Relaxed structures: P6/mmm YCu5(0001) on Fm-3m Cu(100)

3 cells of YCu5(0001) on 10 of Cu(100), with [11-20] along [011]; the film is strained by +1.1% and −2.8% in the plane and +0.9% along its normal. The learned potential PET-MAD placed the film on the substrate, for up to three pairs of terminations. DFT then relaxed up to 6 Å on each side of the interface, with the rest of the substrate held and the rest of the film rigid, and the same atoms of each slab alone.

The interface (115 Cu and 9 Y atoms), relaxed in r2SCAN+rVV10:
124
Lattice="-5.0479 0 0 -2.5239 -12.6197 0 0 0 35.84" pbc="T T F"
Cu -5.048 -10.097 6.634
Cu -2.524 -10.097 6.634
Cu -5.048 -7.573 6.634
Cu -2.524 -7.573 6.634
Cu -5.048 -5.049 6.634
Cu -2.524 -5.049 6.634
Cu -5.048 -2.525 6.634
Cu -2.524 -2.525 6.634
Cu -2.524 -0.001 6.634
Cu 0 -0.001 6.634
Cu -6.311 -11.359 8.352
Cu -3.787 -11.359 8.352
Cu -6.311 -8.835 8.352
Cu -3.787 -8.835 8.352
Cu -3.787 -6.311 8.352
Cu -1.263 -6.311 8.352
Cu -3.787 -3.787 8.352
Cu -1.263 -3.787 8.352
Cu -3.787 -1.263 8.352
Cu -1.263 -1.263 8.352
Cu -5.047 -10.095 10.13
Cu -2.523 -10.095 10.13
Cu -5.047 -7.571 10.13
Cu -2.523 -7.571 10.13
Cu -5.047 -5.047 10.13
Cu -2.523 -5.047 10.13
Cu -5.047 -2.523 10.13
Cu -2.523 -2.523 10.13
Cu -5.047 0.001 10.13
Cu -2.523 0.001 10.13
Cu -6.31 -11.358 11.884
Cu -3.786 -11.358 11.884
Cu -6.31 -8.834 11.884
Cu -3.786 -8.834 11.884
Cu -3.786 -6.31 11.884
Cu -1.262 -6.31 11.884
Cu -3.786 -3.786 11.884
Cu -1.262 -3.786 11.884
Cu -3.786 -1.262 11.884
Cu -1.262 -1.262 11.884
Cu -5.042 -10.087 13.664
Cu -2.526 -10.09 13.664
Cu -5.044 -7.58 13.661
Cu -2.527 -7.583 13.663
Cu -5.048 -5.043 13.656
Cu -2.521 -5.043 13.657
Cu -5.048 -2.527 13.657
Cu -2.52 -2.527 13.657
Cu -5.046 0 13.656
Cu -2.524 0 13.656
Cu -3.784 -11.365 15.435
Cu -6.307 -11.344 15.404
Cu -6.308 -6.319 15.401
Cu -3.785 -6.301 15.414
Cu -3.784 -3.788 15.444
Cu -1.26 -3.776 15.431
Cu -3.782 -1.279 15.405
Cu -1.259 -1.26 15.437
Cu -6.308 -8.833 15.461
Cu -3.784 -8.837 15.462
Cu -5.054 -10.12 17.227
Cu -2.51 -10.119 17.23
Cu -5.049 -7.542 17.209
Cu -2.515 -7.544 17.207
Cu -2.51 -5.053 17.184
Cu -5.06 -5.05 17.185
Cu -5.039 -2.516 17.223
Cu -2.527 -2.521 17.225
Cu -5.012 -0.008 17.17
Cu -2.55 -0.01 17.171
Cu -6.302 -11.424 19.069
Cu -1.258 -5.867 19.136
Cu -3.779 -1.443 19.079
Cu -3.778 -7.104 19.218
Cu -1.256 -3.106 19.192
Cu -3.782 -9.957 19.259
Y -6.303 -8.624 19.595
Y -3.78 -4.317 19.613
Y -1.254 -0.196 19.643
Cu -5.046 -10.692 21.29
Cu -2.508 -10.692 21.283
Cu -3.778 -8.576 21.302
Cu -5.043 -6.483 21.293
Cu -2.512 -6.482 21.295
Cu -1.254 -4.396 21.284
Cu -5.037 -2.276 21.264
Cu -2.517 -2.277 21.265
Cu -3.776 -0.17 21.255
Cu -6.303 -11.409 23.302
Cu -3.775 -9.988 23.307
Cu -3.773 -7.189 23.316
Cu -1.25 -5.776 23.313
Cu -1.244 -2.984 23.294
Cu -3.783 -1.567 23.29
Y -6.298 -8.591 23.417
Y -3.772 -4.379 23.423
Y -1.256 -0.176 23.433
Cu -5.037 -10.691 25.349
Cu -2.513 -10.693 25.349
Cu -3.776 -8.589 25.345
Cu -5.037 -6.486 25.349
Cu -2.513 -6.485 25.349
Cu -1.252 -4.383 25.345
Cu -5.037 -2.278 25.349
Cu -2.513 -2.28 25.349
Cu -3.776 -0.176 25.345
Cu -6.3 -11.415 27.345
Cu -3.774 -9.966 27.346
Cu -3.776 -7.208 27.345
Cu -1.249 -5.759 27.346
Cu -1.252 -3.002 27.345
Cu -3.774 -1.553 27.346
Y -6.3 -8.588 27.42
Y -3.776 -4.381 27.42
Y -1.252 -0.175 27.42
Cu -5.038 -10.692 29.293
Cu -2.515 -10.691 29.294
Cu -3.777 -8.586 29.331
Cu -5.039 -6.485 29.294
Cu -2.514 -6.485 29.293
Cu -1.254 -4.38 29.331
Cu -5.038 -2.279 29.293
Cu -2.515 -2.278 29.294
Cu -3.777 -0.173 29.331

The strained slab of P6/mmm YCu5(0001) alone (45 Cu and 9 Y atoms), relaxed in r2SCAN+rVV10:
54
Lattice="-5.0479 0 0 -2.5239 -12.6197 0 0 0 24" pbc="T T F"
Cu -6.285 -11.437 6.999
Cu -3.768 -9.964 6.999
Cu -3.765 -7.231 6.999
Cu -1.25 -5.757 6.999
Cu -1.251 -3.023 6.999
Cu -3.759 -1.551 6.999
Y -6.29 -8.597 7.081
Y -3.773 -4.391 7.081
Y -1.237 -0.184 7.08
Cu -5.028 -10.701 9.008
Cu -2.504 -10.701 9.005
Cu -3.766 -8.597 9.021
Cu -5.03 -6.494 9.005
Cu -2.506 -6.493 9.008
Cu -1.243 -4.391 9.02
Cu -5.028 -2.288 9.005
Cu -2.504 -2.287 9.009
Cu -3.767 -0.184 9.02
Cu -6.293 -11.409 11.037
Cu -3.766 -9.995 11.036
Y -6.291 -8.599 10.995
Cu -3.769 -7.202 11.036
Cu -1.242 -5.789 11.036
Y -3.767 -4.393 10.996
Cu -1.243 -2.996 11.036
Cu -3.768 -1.582 11.036
Y -1.245 -0.185 10.996
Cu -5.03 -10.702 13.046
Cu -2.506 -10.704 13.046
Cu -3.769 -8.6 13.042
Cu -5.03 -6.497 13.046
Cu -2.506 -6.495 13.046
Cu -1.245 -4.394 13.042
Cu -5.03 -2.289 13.046
Cu -2.506 -2.29 13.046
Cu -3.769 -0.187 13.042
Cu -6.293 -11.425 15.041
Cu -3.766 -9.976 15.043
Cu -3.769 -7.219 15.041
Cu -1.242 -5.77 15.043
Cu -1.245 -3.012 15.041
Cu -3.766 -1.563 15.043
Y -6.293 -8.598 15.117
Y -3.769 -4.392 15.117
Y -1.245 -0.185 15.117
Cu -5.031 -10.703 16.99
Cu -2.508 -10.702 16.991
Cu -3.77 -8.597 17.027
Cu -5.032 -6.495 16.991
Cu -2.507 -6.496 16.99
Cu -1.246 -4.391 17.027
Cu -5.031 -2.289 16.99
Cu -2.508 -2.289 16.991
Cu -3.77 -0.184 17.027

The interface (115 Cu and 9 Y atoms), relaxed in r2SCAN+rVV10:
124
Lattice="-5.0479 0 0 -2.5239 -12.6197 0 0 0 35.84" pbc="T T F"
Cu -5.048 -10.097 6.676
Cu -2.524 -10.097 6.676
Cu -5.048 -7.573 6.676
Cu -2.524 -7.573 6.676
Cu -5.048 -5.049 6.676
Cu -2.524 -5.049 6.676
Cu -5.048 -2.525 6.676
Cu -2.524 -2.525 6.676
Cu -2.524 -0.001 6.676
Cu 0 -0.001 6.676
Cu -6.311 -11.359 8.395
Cu -3.787 -11.359 8.395
Cu -6.311 -8.835 8.395
Cu -3.787 -8.835 8.395
Cu -3.787 -6.311 8.395
Cu -1.263 -6.311 8.395
Cu -3.787 -3.787 8.395
Cu -1.263 -3.787 8.395
Cu -3.787 -1.263 8.395
Cu -1.263 -1.263 8.395
Cu -5.047 -10.095 10.172
Cu -2.523 -10.095 10.172
Cu -5.047 -7.571 10.172
Cu -2.523 -7.571 10.172
Cu -5.047 -5.047 10.172
Cu -2.523 -5.047 10.172
Cu -5.047 -2.523 10.172
Cu -2.523 -2.523 10.172
Cu -5.047 0.001 10.172
Cu -2.523 0.001 10.172
Cu -6.31 -11.358 11.926
Cu -3.786 -11.358 11.926
Cu -6.31 -8.834 11.926
Cu -3.786 -8.834 11.926
Cu -3.786 -6.31 11.926
Cu -1.262 -6.31 11.926
Cu -3.786 -3.786 11.926
Cu -1.262 -3.786 11.926
Cu -3.786 -1.262 11.926
Cu -1.262 -1.262 11.926
Cu -5.048 -12.608 13.711
Cu -2.523 -12.607 13.697
Cu -5.048 -10.1 13.724
Cu -2.524 -10.094 13.723
Cu -5.048 -7.585 13.694
Cu -2.524 -7.584 13.707
Cu -5.048 -5.05 13.681
Cu -2.524 -5.05 13.689
Cu -5.048 -2.521 13.682
Cu -2.523 -2.521 13.691
Cu -6.293 -6.31 15.445
Cu -3.805 -6.31 15.443
Cu -3.787 -3.786 15.445
Cu -1.26 -3.788 15.446
Cu -3.804 -1.262 15.449
Cu -1.241 -1.262 15.448
Cu -6.336 -11.377 15.514
Cu -3.761 -11.376 15.512
Cu -6.286 -8.815 15.508
Cu -3.809 -8.816 15.506
Cu -5.046 -10.217 17.24
Cu -2.525 -9.963 17.241
Cu -2.528 -7.42 17.151
Cu -5.046 -5.095 17.165
Cu -2.522 -4.977 17.248
Cu -2.524 -2.59 17.238
Cu -5.048 -2.49 17.169
Cu -2.522 -0.146 17.152
Cu -5.051 -7.695 17.517
Cu -2.523 -12.491 17.555
Cu -3.798 -6.035 19.09
Cu -1.246 -6.035 19.088
Cu -3.802 -1.583 19.098
Cu -1.246 -1.585 19.099
Cu -5.047 -3.807 19.172
Cu -5.046 -12.142 19.34
Cu -6.312 -10.137 19.294
Cu -3.781 -10.136 19.294
Cu -2.521 -8.116 19.319
Y -2.523 -3.816 20.856
Y -2.524 -12.235 21.079
Y -5.045 -8.015 21.06
Cu -2.519 -6.596 21.194
Cu -5.05 -5.214 21.152
Cu -5.043 -2.416 21.158
Cu -2.527 -1.042 21.204
Cu -5.045 -10.8 21.307
Cu -2.524 -9.444 21.303
Cu -5.046 -12.249 23.225
Cu -2.524 -8.001 23.223
Cu -3.786 -5.905 23.189
Cu -1.259 -5.905 23.191
Cu -5.046 -3.817 23.176
Cu -3.787 -1.727 23.196
Cu -1.259 -1.728 23.194
Cu -6.309 -10.124 23.263
Cu -3.784 -10.124 23.264
Y -2.523 -12.228 25.207
Cu -5.046 -10.841 25.232
Cu -2.523 -9.41 25.231
Y -5.047 -8.022 25.207
Cu -2.523 -6.634 25.232
Cu -5.047 -5.204 25.231
Y -2.523 -3.815 25.207
Cu -5.046 -2.428 25.232
Cu -2.523 -0.997 25.231
Cu -5.046 -12.229 27.246
Cu -6.308 -10.125 27.249
Cu -2.522 -8.022 27.246
Cu -3.784 -5.918 27.249
Cu -5.046 -3.816 27.246
Cu -1.26 -1.712 27.249
Cu -3.785 -10.124 27.251
Cu -1.261 -5.918 27.251
Cu -3.785 -1.711 27.251
Y -2.527 -12.227 29.091
Y -5.051 -8.021 29.091
Y -2.527 -3.814 29.091
Cu -5.05 -10.86 29.277
Cu -2.523 -9.388 29.277
Cu -2.526 -6.653 29.277
Cu -5.047 -5.181 29.277
Cu -5.05 -2.446 29.277
Cu -2.524 -0.975 29.277

The strained slab of P6/mmm YCu5(0001) alone (45 Cu and 9 Y atoms), relaxed in r2SCAN+rVV10:
54
Lattice="-5.0479 0 0 -2.5239 -12.6197 0 0 0 23.04" pbc="T T F"
Cu -5.048 -12.232 6.493
Cu -6.309 -10.128 6.513
Cu -3.786 -10.128 6.517
Cu -2.524 -8.025 6.493
Cu -3.786 -5.921 6.513
Cu -1.262 -5.921 6.517
Cu -5.048 -3.818 6.493
Cu -3.786 -1.715 6.517
Cu -1.262 -1.715 6.513
Y -2.523 -12.231 8.356
Y -5.047 -8.025 8.356
Y -2.523 -3.818 8.356
Cu -5.047 -10.845 8.474
Cu -2.524 -9.412 8.474
Cu -2.523 -6.638 8.474
Cu -5.048 -5.205 8.474
Cu -5.047 -2.432 8.474
Cu -2.524 -0.998 8.474
Cu -5.047 -12.231 10.477
Cu -6.309 -10.128 10.469
Cu -3.785 -10.128 10.47
Cu -2.523 -8.025 10.477
Cu -3.785 -5.922 10.469
Cu -1.261 -5.922 10.47
Cu -5.047 -3.818 10.477
Cu -3.785 -1.715 10.47
Cu -1.261 -1.715 10.469
Y -2.523 -12.231 12.464
Cu -5.046 -10.844 12.488
Cu -2.522 -9.413 12.487
Y -5.047 -8.025 12.464
Cu -2.522 -6.637 12.488
Cu -5.046 -5.207 12.487
Y -2.523 -3.818 12.464
Cu -5.046 -2.431 12.488
Cu -2.522 -1 12.487
Cu -5.046 -12.232 14.502
Cu -6.307 -10.128 14.505
Cu -3.784 -10.127 14.507
Cu -2.522 -8.025 14.502
Cu -3.783 -5.921 14.505
Cu -1.26 -5.921 14.507
Cu -5.046 -3.819 14.502
Cu -3.784 -1.714 14.507
Cu -1.259 -1.715 14.505
Y -2.527 -12.23 16.348
Y -5.051 -8.024 16.348
Y -2.527 -3.817 16.348
Cu -5.05 -10.863 16.533
Cu -2.523 -9.391 16.534
Cu -2.526 -6.656 16.533
Cu -5.047 -5.184 16.534
Cu -5.05 -2.449 16.533
Cu -2.523 -0.978 16.534
